Relaxed structures from a DFT study of interstitial Si at the Si core of the Frank partial of vacancy type in SiC (P63mc)

They can include metastable forms and reference structures, such as a clean host or a free molecule. Learned potentials proposed many of the starting structures, and made any amorphous part.

The defect in the perfect supercell (C384Si385), relaxed in r2SCAN:
769
Lattice="15.992 -20.1532 0 15.992 20.1532 0 0 0 12.3107" pbc="T T T"
C 17.762 -15.747 0.001
Si 15.973 -15.116 0.001
C 10.651 -13.218 0
C 15.986 -13.222 -0.001
C 21.32 -13.23 -0.001
Si 14.208 -12.589 0
Si 19.542 -12.597 -0.001
C 14.213 -10.695 0
C 19.544 -10.702 -0.001
Si 10.659 -10.073 -0.001
Si 15.991 -10.075 0
Si 21.32 -10.078 -0.001
C 15.992 -8.186 -0.001
C 21.32 -8.189 -0.001
Si 12.442 -7.556 -0.001
Si 17.768 -7.557 -0.001
Si 23.096 -7.557 -0.001
C 12.445 -5.662 -0.001
C 17.769 -5.662 -0.001
C 23.095 -5.662 -0.001
Si 15.994 -5.038 -0.001
Si 21.318 -5.038 -0.001
C 15.993 -3.149 -0.001
C 21.314 -3.15 0
Si 19.539 -2.518 0
Si 24.856 -2.513 -0.001
C 19.534 -0.623 -0.001
Si 15.99 0.002 -0.001
Si 21.307 0.001 0
Si 26.605 0.005 0
C 15.989 1.891 -0.001
C 21.31 1.89 0
Si 7.115 2.519 -0.001
Si 17.764 2.522 -0.001
Si 23.085 2.521 0.001
Si 28.391 2.543 0.003
C 7.108 4.413 -0.001
C 12.438 4.417 -0.001
C 17.764 4.417 -0.001
C 23.09 4.416 0
C 28.416 4.436 -0.001
Si 5.328 5.034 -0.001
Si 10.662 5.041 -0.001
Si 15.989 5.041 -0.001
Si 21.315 5.039 0
Si 26.64 5.047 0
C 10.66 6.93 -0.001
C 21.317 6.927 -0.001
Si 8.882 7.559 -0.001
Si 24.869 7.561 0
C 8.883 9.454 -0.001
Si 10.659 10.079 -0.001
Si 31.238 0.469 0.489
Si 13.304 -15.089 1.548
Si 18.651 -15.116 1.537
C 13.312 -13.206 1.541
C 18.654 -13.226 1.537
Si 11.539 -12.584 1.539
Si 16.876 -12.593 1.539
C 11.545 -10.692 1.538
C 16.879 -10.698 1.538
C 22.209 -10.702 1.538
Si 7.996 -10.079 1.538
Si 13.325 -10.073 1.539
Si 18.655 -10.077 1.538
C 8.002 -8.191 1.538
C 13.328 -8.185 1.538
C 18.656 -8.188 1.538
C 23.985 -8.188 1.538
Si 9.779 -7.558 1.538
Si 15.105 -7.556 1.538
Si 20.432 -7.558 1.538
Si 25.76 -7.555 1.538
C 9.785 -5.664 1.538
C 15.107 -5.661 1.538
C 20.432 -5.663 1.538
C 25.759 -5.66 1.538
Si 8.012 -5.043 1.538
Si 13.332 -5.038 1.538
Si 18.656 -5.038 1.538
Si 23.98 -5.036 1.539
C 2.757 -3.235 1.544
C 8.018 -3.155 1.537
C 13.333 -3.149 1.538
C 18.653 -3.15 1.538
C 23.975 -3.148 1.54
C 29.294 -3.148 1.543
Si 6.247 -2.525 1.54
Si 11.559 -2.518 1.537
Si 16.879 -2.518 1.538
Si 22.198 -2.517 1.539
C 6.251 -0.63 1.541
C 11.558 -0.623 1.537
C 16.875 -0.623 1.538
C 22.188 -0.623 1.54
Si 8.02 -0.001 1.538
Si 13.331 0.002 1.537
Si 18.649 0.001 1.538
Si 23.96 0.002 1.543
C 2.661 1.862 1.541
C 8.005 1.888 1.538
C 13.328 1.891 1.538
C 18.649 1.89 1.538
C 23.969 1.891 1.542
Si 4.444 2.513 1.538
Si 9.779 2.522 1.537
Si 15.102 2.522 1.538
Si 20.425 2.521 1.539
Si 25.745 2.524 1.544
C 4.439 4.409 1.538
C 9.774 4.416 1.537
C 15.101 4.417 1.538
C 20.427 4.416 1.538
C 25.753 4.42 1.541
Si 7.996 5.039 1.537
Si 13.325 5.041 1.537
Si 18.652 5.039 1.538
Si 23.979 5.04 1.54
C 7.995 6.927 1.537
C 13.325 6.931 1.537
C 18.653 6.928 1.538
C 23.981 6.929 1.539
Si 6.216 7.556 1.538
Si 11.548 7.561 1.538
Si 16.877 7.559 1.537
Si 22.207 7.556 1.539
C 22.211 9.449 1.539
C 11.549 9.457 1.537
C 16.879 9.456 1.536
Si 7.993 10.076 1.538
Si 13.326 10.082 1.537
Si 18.658 10.074 1.536
C 13.328 11.975 1.536
C 18.662 11.965 1.534
Si 15.104 12.607 1.529
Si 20.452 12.575 1.537
C 15.108 14.522 1.524
C 20.47 14.458 1.536
Si 13.313 15.123 1.536
Si 18.703 15.062 1.541
Si 15.061 -17.562 1.596
C 15.073 -15.68 1.562
Si 27.502 -2.506 1.55
C 27.419 -0.62 1.58
Si 2.806 -0.026 1.591
Si 29.171 0.017 1.614
C 29.248 1.931 1.555
C 1.198 -0.845 1.747
Si 17.017 17.507 1.712
Si 31.9 0.054 2.893
C 15.993 -18.211 3.098
Si 17.764 -17.63 3.085
C 17.765 -15.732 3.075
Si 15.983 -15.096 3.088
C 10.652 -13.218 3.079
C 15.99 -13.211 3.084
C 21.32 -13.229 3.076
Si 14.21 -12.587 3.079
Si 19.542 -12.597 3.077
C 8.882 -10.699 3.078
C 14.213 -10.694 3.078
C 19.544 -10.701 3.077
Si 10.66 -10.074 3.078
Si 15.991 -10.075 3.078
Si 21.32 -10.078 3.077
C 10.664 -8.186 3.078
C 15.992 -8.186 3.077
C 21.32 -8.189 3.077
Si 7.116 -7.563 3.077
Si 12.442 -7.556 3.077
Si 17.769 -7.557 3.077
Si 23.096 -7.557 3.077
C 7.125 -5.669 3.078
C 12.445 -5.662 3.077
C 17.769 -5.662 3.077
C 23.094 -5.663 3.077
Si 5.353 -5.05 3.078
Si 10.671 -5.039 3.077
Si 15.994 -5.038 3.077
Si 21.318 -5.038 3.077
Si 26.643 -5.038 3.079
C 5.369 -3.163 3.081
C 10.675 -3.15 3.077
C 26.633 -3.153 3.086
C 15.993 -3.149 3.076
C 21.314 -3.15 3.078
Si 3.605 -2.526 3.09
Si 8.902 -2.52 3.077
Si 14.219 -2.517 3.076
Si 19.538 -2.518 3.077
Si 24.855 -2.516 3.084
C 30.139 -0.654 3.097
C 3.658 -0.632 3.121
C 8.903 -0.625 3.078
C 14.217 -0.622 3.076
C 19.533 -0.623 3.078
C 24.824 -0.623 3.096
Si 5.394 0.002 3.1
Si 10.674 0.001 3.076
Si 15.99 0.002 3.076
Si 21.306 0.001 3.08
Si 26.586 0.006 3.109
C 5.345 1.889 3.077
C 10.667 1.891 3.076
C 15.989 1.891 3.076
C 21.309 1.89 3.079
C 26.618 1.895 3.093
Si 7.117 2.523 3.077
Si 12.441 2.522 3.076
Si 17.763 2.522 3.077
Si 23.084 2.522 3.081
Si 28.39 2.542 3.096
C 7.11 4.416 3.076
C 12.438 4.417 3.076
C 17.764 4.417 3.076
C 23.089 4.417 3.079
C 28.41 4.433 3.09
Si 5.329 5.034 3.077
Si 10.662 5.04 3.076
Si 15.989 5.041 3.076
Si 21.314 5.039 3.078
Si 26.637 5.047 3.083
C 10.66 6.929 3.076
C 15.988 6.93 3.076
C 21.317 6.928 3.077
Si 8.882 7.558 3.076
Si 14.212 7.56 3.076
Si 19.542 7.558 3.076
Si 24.87 7.561 3.078
C 8.882 9.453 3.076
C 14.213 9.456 3.075
C 19.544 9.453 3.075
Si 10.658 10.078 3.076
Si 15.989 10.078 3.074
Si 21.325 10.07 3.078
C 10.658 11.966 3.076
C 15.989 11.971 3.071
C 21.33 11.956 3.08
Si 12.434 12.598 3.077
Si 17.772 12.588 3.078
C 12.434 14.491 3.076
C 17.775 14.478 3.075
Si 15.987 15.087 3.094
C 15.971 16.954 3.113
Si 14.192 17.63 3.085
Si 15.1 -17.624 4.628
C 15.09 -15.726 4.625
Si 13.316 -15.104 4.623
Si 18.654 -15.116 4.615
C 13.321 -13.216 4.619
C 18.655 -13.226 4.617
Si 11.545 -12.59 4.617
Si 16.879 -12.589 4.62
C 11.548 -10.696 4.616
C 16.88 -10.696 4.618
C 22.209 -10.702 4.616
Si 7.996 -10.078 4.617
Si 13.326 -10.074 4.617
Si 18.656 -10.076 4.617
C 8.001 -8.19 4.617
C 13.329 -8.186 4.616
C 18.657 -8.188 4.616
C 23.984 -8.189 4.615
Si 9.779 -7.557 4.616
Si 15.105 -7.556 4.616
Si 20.432 -7.558 4.616
Si 25.759 -7.558 4.616
C 9.784 -5.663 4.616
C 15.107 -5.661 4.616
C 20.431 -5.663 4.616
C 25.757 -5.664 4.617
Si 8.011 -5.041 4.616
Si 13.333 -5.038 4.615
Si 18.655 -5.039 4.616
Si 23.979 -5.039 4.617
C 8.019 -3.153 4.617
C 23.972 -3.152 4.62
C 29.305 -3.162 4.622
C 2.671 -3.148 4.607
C 13.334 -3.149 4.615
C 18.652 -3.15 4.616
Si 6.248 -2.521 4.619
Si 11.561 -2.518 4.615
Si 16.878 -2.518 4.615
Si 22.197 -2.518 4.619
Si 27.527 -2.517 4.62
C 0.865 -0.604 4.567
C 6.265 -0.628 4.63
C 11.561 -0.623 4.614
C 16.874 -0.623 4.615
C 22.184 -0.624 4.623
C 27.513 -0.621 4.626
Si 2.656 -0.006 4.602
Si 8.026 0.001 4.622
Si 13.333 0.002 4.615
Si 18.647 0.001 4.616
Si 23.954 0.003 4.628
Si 29.299 -0.004 4.63
C 2.67 1.886 4.615
C 8.007 1.89 4.616
C 13.329 1.891 4.615
C 18.648 1.89 4.616
C 23.964 1.893 4.623
C 29.306 1.893 4.619
Si 4.445 2.515 4.615
Si 9.78 2.522 4.616
Si 15.103 2.522 4.615
Si 20.422 2.522 4.617
Si 25.74 2.526 4.626
C 4.441 4.411 4.616
C 9.775 4.417 4.615
C 15.102 4.418 4.615
C 20.425 4.416 4.616
C 25.749 4.421 4.621
Si 7.996 5.039 4.616
Si 13.326 5.041 4.615
Si 18.651 5.04 4.615
Si 23.976 5.042 4.619
C 7.995 6.927 4.615
C 13.324 6.93 4.615
C 18.652 6.929 4.615
C 23.981 6.93 4.617
Si 6.216 7.556 4.615
Si 11.547 7.559 4.615
Si 16.877 7.559 4.614
Si 22.206 7.557 4.617
C 11.546 9.453 4.615
C 16.878 9.455 4.613
C 22.21 9.451 4.617
Si 7.992 10.075 4.615
Si 13.322 10.075 4.615
Si 18.657 10.073 4.615
C 13.321 11.962 4.615
C 18.66 11.961 4.615
Si 15.098 12.586 4.618
Si 20.439 12.592 4.614
C 15.094 14.474 4.62
C 20.441 14.488 4.613
Si 13.317 15.109 4.62
Si 18.663 15.115 4.612
Si 16.88 17.665 4.614
Si 3.566 -2.515 6.144
C 3.563 -0.625 6.145
Si 0.001 0.002 6.119
Si 5.346 -0.003 6.15
C 17.77 14.489 6.149
Si 15.991 15.113 6.147
C 15.989 17.001 6.142
C 15.986 -18.263 6.16
Si 17.765 -17.638 6.152
C 17.765 -15.741 6.154
Si 15.986 -15.113 6.157
C 10.656 -13.222 6.156
C 15.99 -13.223 6.157
C 21.321 -13.229 6.155
Si 14.213 -12.59 6.156
Si 19.544 -12.597 6.156
C 8.884 -10.7 6.154
C 14.215 -10.696 6.155
C 19.544 -10.702 6.155
Si 10.662 -10.075 6.155
Si 15.992 -10.073 6.155
Si 21.32 -10.079 6.155
C 10.665 -8.187 6.154
C 15.992 -8.185 6.155
C 21.32 -8.19 6.155
Si 7.113 -7.558 6.153
Si 12.442 -7.556 6.155
Si 17.769 -7.557 6.155
Si 23.095 -7.559 6.155
C 7.116 -5.664 6.153
C 12.446 -5.662 6.154
C 17.769 -5.662 6.155
C 23.093 -5.665 6.155
Si 5.341 -5.039 6.151
Si 10.672 -5.039 6.154
Si 15.994 -5.038 6.155
Si 21.317 -5.039 6.155
Si 26.643 -5.039 6.155
C 5.344 -3.151 6.15
C 10.678 -3.151 6.154
C 21.311 -3.151 6.155
C 26.639 -3.151 6.157
C 15.993 -3.149 6.154
Si 8.907 -2.519 6.153
Si 14.219 -2.517 6.154
Si 19.537 -2.518 6.155
Si 24.861 -2.517 6.156
C 8.914 -0.625 6.155
C 14.217 -0.622 6.154
C 19.528 -0.624 6.155
C 24.854 -0.622 6.159
C 30.199 -0.623 6.162
Si 10.68 0.002 6.154
Si 15.99 0.002 6.154
Si 21.299 0.002 6.156
Si 26.632 0.004 6.16
C 5.338 1.886 6.154
C 10.669 1.891 6.154
C 15.989 1.891 6.154
C 21.305 1.891 6.156
C 26.636 1.894 6.159
Si 7.114 2.519 6.154
Si 12.442 2.523 6.154
Si 17.763 2.522 6.155
Si 23.079 2.524 6.157
Si 28.417 2.522 6.157
C 7.108 4.414 6.154
C 12.439 4.418 6.154
C 17.764 4.417 6.154
C 23.085 4.419 6.156
C 28.418 4.419 6.158
Si 5.329 5.035 6.154
Si 10.662 5.04 6.154
Si 15.989 5.041 6.154
Si 21.312 5.04 6.155
Si 26.642 5.043 6.157
C 10.659 6.928 6.154
C 15.989 6.93 6.154
C 21.316 6.928 6.155
Si 8.882 7.558 6.154
Si 14.212 7.559 6.154
Si 19.541 7.558 6.154
Si 24.872 7.559 6.155
C 8.881 9.452 6.154
C 14.212 9.453 6.154
C 19.544 9.452 6.153
Si 10.657 10.075 6.154
Si 15.99 10.073 6.153
Si 21.323 10.075 6.154
C 10.656 11.963 6.154
C 15.992 11.959 6.152
C 21.326 11.963 6.153
Si 12.431 12.593 6.155
Si 17.77 12.593 6.151
C 12.428 14.486 6.156
Si 14.208 17.637 6.152
Si 15.097 -17.64 7.695
C 15.096 -15.74 7.695
Si 13.318 -15.111 7.693
Si 18.652 -15.119 7.695
C 13.323 -13.222 7.694
C 18.655 -13.229 7.694
Si 11.546 -12.592 7.694
Si 16.879 -12.59 7.693
C 11.549 -10.698 7.693
C 16.88 -10.696 7.693
C 22.209 -10.703 7.694
Si 7.996 -10.078 7.692
Si 13.327 -10.074 7.693
Si 18.656 -10.077 7.694
C 8.001 -8.19 7.691
C 13.328 -8.186 7.693
C 18.657 -8.188 7.694
C 23.984 -8.19 7.694
Si 9.778 -7.557 7.692
Si 15.105 -7.556 7.694
Si 20.432 -7.558 7.694
Si 25.759 -7.558 7.693
C 9.783 -5.663 7.691
C 15.107 -5.661 7.693
C 20.431 -5.664 7.694
C 25.757 -5.664 7.693
Si 8.01 -5.041 7.69
Si 13.333 -5.038 7.693
Si 18.655 -5.039 7.694
Si 23.979 -5.039 7.693
C 2.675 -3.152 7.684
C 8.017 -3.153 7.688
C 18.652 -3.15 7.694
C 23.972 -3.152 7.691
C 13.335 -3.149 7.693
C 29.31 -3.15 7.692
Si 6.246 -2.521 7.683
Si 11.562 -2.518 7.693
Si 16.878 -2.518 7.694
Si 22.196 -2.518 7.692
Si 27.527 -2.515 7.692
C 0.885 -0.622 7.677
C 6.256 -0.627 7.677
C 11.562 -0.623 7.693
C 16.874 -0.623 7.694
C 22.185 -0.623 7.69
C 27.526 -0.621 7.695
Si 2.677 -0.006 7.682
Si 8.022 0 7.685
Si 13.333 0.002 7.694
Si 18.646 0.001 7.694
Si 23.955 0.003 7.688
Si 29.311 0.003 7.698
C 2.666 1.884 7.694
C 8.006 1.889 7.692
C 13.329 1.891 7.693
C 18.647 1.89 7.694
C 23.966 1.893 7.692
C 29.305 1.892 7.698
Si 4.444 2.515 7.693
Si 9.78 2.522 7.692
Si 15.103 2.522 7.693
Si 20.422 2.522 7.694
Si 25.742 2.528 7.691
C 4.44 4.411 7.694
C 9.774 4.416 7.693
C 15.102 4.418 7.693
C 20.425 4.417 7.694
C 25.748 4.421 7.692
Si 7.996 5.038 7.693
Si 13.326 5.041 7.693
Si 18.651 5.04 7.694
Si 23.975 5.042 7.693
C 7.995 6.927 7.694
C 13.324 6.93 7.693
C 18.652 6.929 7.693
C 23.981 6.93 7.693
Si 6.216 7.555 7.694
Si 11.547 7.559 7.693
Si 16.877 7.559 7.693
Si 22.206 7.558 7.692
C 11.546 9.453 7.693
C 16.878 9.455 7.694
C 22.21 9.451 7.691
Si 7.992 10.075 7.694
Si 13.322 10.075 7.692
Si 18.657 10.074 7.691
C 13.322 11.962 7.692
C 18.66 11.962 7.689
Si 15.098 12.588 7.686
Si 20.439 12.592 7.691
C 15.095 14.477 7.68
C 20.442 14.488 7.69
Si 13.318 15.114 7.69
Si 18.665 15.111 7.686
Si 16.885 17.639 7.66
C 15.985 -18.273 9.244
Si 17.763 -17.641 9.234
C 17.76 -15.743 9.235
Si 15.983 -15.1 9.226
C 10.653 -13.22 9.232
C 15.99 -13.215 9.229
C 21.32 -13.23 9.233
Si 14.211 -12.588 9.232
Si 19.542 -12.599 9.233
C 8.883 -10.699 9.231
C 14.214 -10.695 9.232
C 19.544 -10.703 9.233
Si 10.661 -10.074 9.231
Si 15.992 -10.075 9.232
Si 21.32 -10.079 9.233
C 10.665 -8.187 9.23
C 15.992 -8.187 9.232
C 21.32 -8.19 9.233
Si 7.116 -7.562 9.229
Si 12.442 -7.556 9.232
Si 17.769 -7.557 9.233
Si 23.095 -7.558 9.232
C 7.123 -5.669 9.228
C 12.445 -5.662 9.231
C 17.769 -5.662 9.233
C 23.094 -5.663 9.232
Si 5.351 -5.049 9.226
Si 10.671 -5.039 9.23
Si 15.994 -5.038 9.232
Si 21.317 -5.039 9.232
Si 26.643 -5.037 9.23
C 5.366 -3.162 9.221
C 10.674 -3.15 9.23
C 21.313 -3.15 9.232
C 26.633 -3.151 9.225
C 15.993 -3.149 9.233
Si 3.604 -2.528 9.204
Si 8.902 -2.52 9.228
Si 14.219 -2.517 9.232
Si 19.538 -2.518 9.232
Si 24.855 -2.516 9.227
C 3.635 -0.635 9.189
C 8.902 -0.625 9.228
C 14.217 -0.622 9.233
C 19.532 -0.623 9.232
C 24.83 -0.622 9.219
Si 5.384 -0.001 9.21
Si 10.674 0.001 9.23
Si 15.99 0.002 9.233
Si 21.305 0.002 9.231
Si 26.595 0.008 9.21
C 5.342 1.887 9.23
C 10.667 1.89 9.232
C 15.989 1.891 9.233
C 21.308 1.891 9.232
C 26.624 1.897 9.224
Si 7.116 2.521 9.231
Si 12.441 2.522 9.232
Si 17.763 2.522 9.233
Si 23.083 2.523 9.232
Si 28.399 2.536 9.223
C 7.109 4.415 9.232
C 12.438 4.417 9.232
C 17.764 4.417 9.232
C 23.088 4.418 9.233
C 28.41 4.427 9.227
Si 5.328 5.034 9.233
Si 10.661 5.04 9.232
Si 15.989 5.041 9.232
Si 21.314 5.039 9.232
Si 26.637 5.046 9.23
C 10.66 6.929 9.233
C 15.988 6.93 9.232
C 21.316 6.928 9.231
Si 8.882 7.558 9.232
Si 14.212 7.56 9.232
Si 19.541 7.558 9.232
Si 24.87 7.56 9.232
C 8.882 9.453 9.232
C 14.213 9.456 9.232
C 19.544 9.453 9.231
Si 10.658 10.078 9.232
Si 15.989 10.079 9.233
Si 21.324 10.071 9.229
C 10.658 11.966 9.232
C 15.989 11.972 9.233
C 21.329 11.958 9.227
Si 12.434 12.598 9.23
Si 17.773 12.588 9.226
C 12.434 14.492 9.231
C 17.775 14.48 9.225
Si 15.989 15.085 9.206
C 15.976 16.959 9.176
Si 14.2 17.635 9.231
Si 15.994 20.145 9.234
C 30.198 -0.625 9.256
C 1.105 -0.787 10.566
Si 17 17.52 10.582
Si 15.062 -17.576 10.736
C 15.074 -15.695 10.748
C 2.742 -3.216 10.748
C 27.443 -0.615 10.733
Si 2.779 -0.019 10.72
Si 29.197 0.025 10.73
Si 13.305 -15.091 10.765
Si 18.649 -15.121 10.775
C 13.314 -13.208 10.77
C 18.653 -13.23 10.772
Si 11.54 -12.586 10.772
Si 16.876 -12.594 10.772
C 11.546 -10.693 10.771
C 16.879 -10.698 10.772
C 22.209 -10.702 10.771
Si 7.996 -10.079 10.77
Si 13.325 -10.074 10.771
Si 18.655 -10.077 10.771
C 8.002 -8.191 10.768
C 13.328 -8.185 10.771
C 18.656 -8.188 10.771
C 23.985 -8.188 10.771
Si 9.779 -7.558 10.769
Si 15.105 -7.556 10.771
Si 20.432 -7.558 10.771
Si 25.76 -7.555 10.771
C 9.785 -5.664 10.769
C 15.107 -5.661 10.771
C 20.431 -5.663 10.771
C 25.759 -5.66 10.771
Si 8.012 -5.043 10.768
Si 13.332 -5.038 10.771
Si 18.655 -5.038 10.771
Si 23.98 -5.037 10.771
C 8.017 -3.155 10.768
C 13.333 -3.149 10.771
C 18.653 -3.15 10.771
C 23.974 -3.148 10.77
C 29.294 -3.149 10.762
Si 6.247 -2.525 10.764
Si 11.559 -2.518 10.77
Si 16.879 -2.518 10.771
Si 22.198 -2.517 10.771
Si 27.506 -2.506 10.76
C 6.251 -0.63 10.762
C 11.558 -0.623 10.77
C 16.875 -0.623 10.771
C 22.188 -0.623 10.77
Si 8.02 -0.001 10.767
Si 13.331 0.002 10.771
Si 18.649 0.001 10.771
Si 23.96 0.003 10.767
C 2.665 1.863 10.77
C 8.005 1.888 10.77
C 13.328 1.891 10.771
C 18.649 1.89 10.771
C 23.967 1.892 10.769
C 29.277 1.914 10.761
Si 4.446 2.512 10.772
Si 9.779 2.521 10.771
Si 15.102 2.522 10.771
Si 20.424 2.521 10.772
Si 25.742 2.524 10.769
C 4.438 4.407 10.771
C 9.774 4.416 10.771
C 15.101 4.417 10.771
C 20.427 4.416 10.771
C 25.752 4.42 10.771
Si 7.996 5.039 10.771
Si 13.325 5.041 10.771
Si 18.652 5.04 10.771
Si 23.978 5.04 10.771
C 7.995 6.927 10.771
C 13.325 6.93 10.771
C 18.652 6.929 10.771
C 23.981 6.929 10.771
Si 6.216 7.556 10.771
Si 11.548 7.561 10.771
Si 16.877 7.56 10.77
Si 22.207 7.556 10.77
C 22.211 9.449 10.768
C 11.549 9.457 10.771
C 16.879 9.456 10.77
Si 7.993 10.076 10.771
Si 13.326 10.082 10.77
Si 18.657 10.074 10.77
C 13.328 11.976 10.771
C 18.662 11.966 10.77
Si 15.105 12.607 10.775
Si 20.449 12.578 10.769
C 15.109 14.523 10.776
C 20.464 14.465 10.768
Si 13.313 15.122 10.769
Si 18.697 15.071 10.759
C 15.918 -18.06 12.283
Si 17.745 -17.653 12.308
C 8.882 -10.699 12.309
C 10.664 -8.186 12.309
Si 7.118 -7.565 12.308
C 7.128 -5.671 12.308
Si 5.357 -5.056 12.308
Si 10.671 -5.039 12.309
Si 26.643 -5.032 12.309
C 5.366 -3.167 12.306
C 10.674 -3.151 12.309
C 26.637 -3.142 12.309
Si 3.596 -2.555 12.306
Si 8.902 -2.521 12.308
Si 14.219 -2.518 12.309
C 3.609 -0.651 12.302
C 8.902 -0.626 12.308
C 14.216 -0.623 12.309
C 24.835 -0.62 12.309
C 29.815 -0.622 12.303
Si 5.377 -0.009 12.305
Si 10.674 0.001 12.309
C 5.34 1.881 12.309
C 10.667 1.89 12.309
C 26.622 1.894 12.309
Si 12.441 2.522 12.309
C 15.989 6.93 12.309
Si 14.212 7.561 12.309
Si 19.542 7.557 12.309
C 14.214 9.458 12.309
C 19.545 9.451 12.308
Si 15.99 10.078 12.308
Si 21.326 10.067 12.308
C 10.659 11.968 12.309
C 15.993 11.97 12.307
C 21.333 11.951 12.307
Si 12.433 12.602 12.309
Si 17.768 12.594 12.307
C 12.431 14.496 12.308
C 17.778 14.502 12.305
Si 16.01 15.149 12.306
C 16.023 17.187 12.3
Si 14.108 17.688 12.306
Si 16.61 19.145 12.295
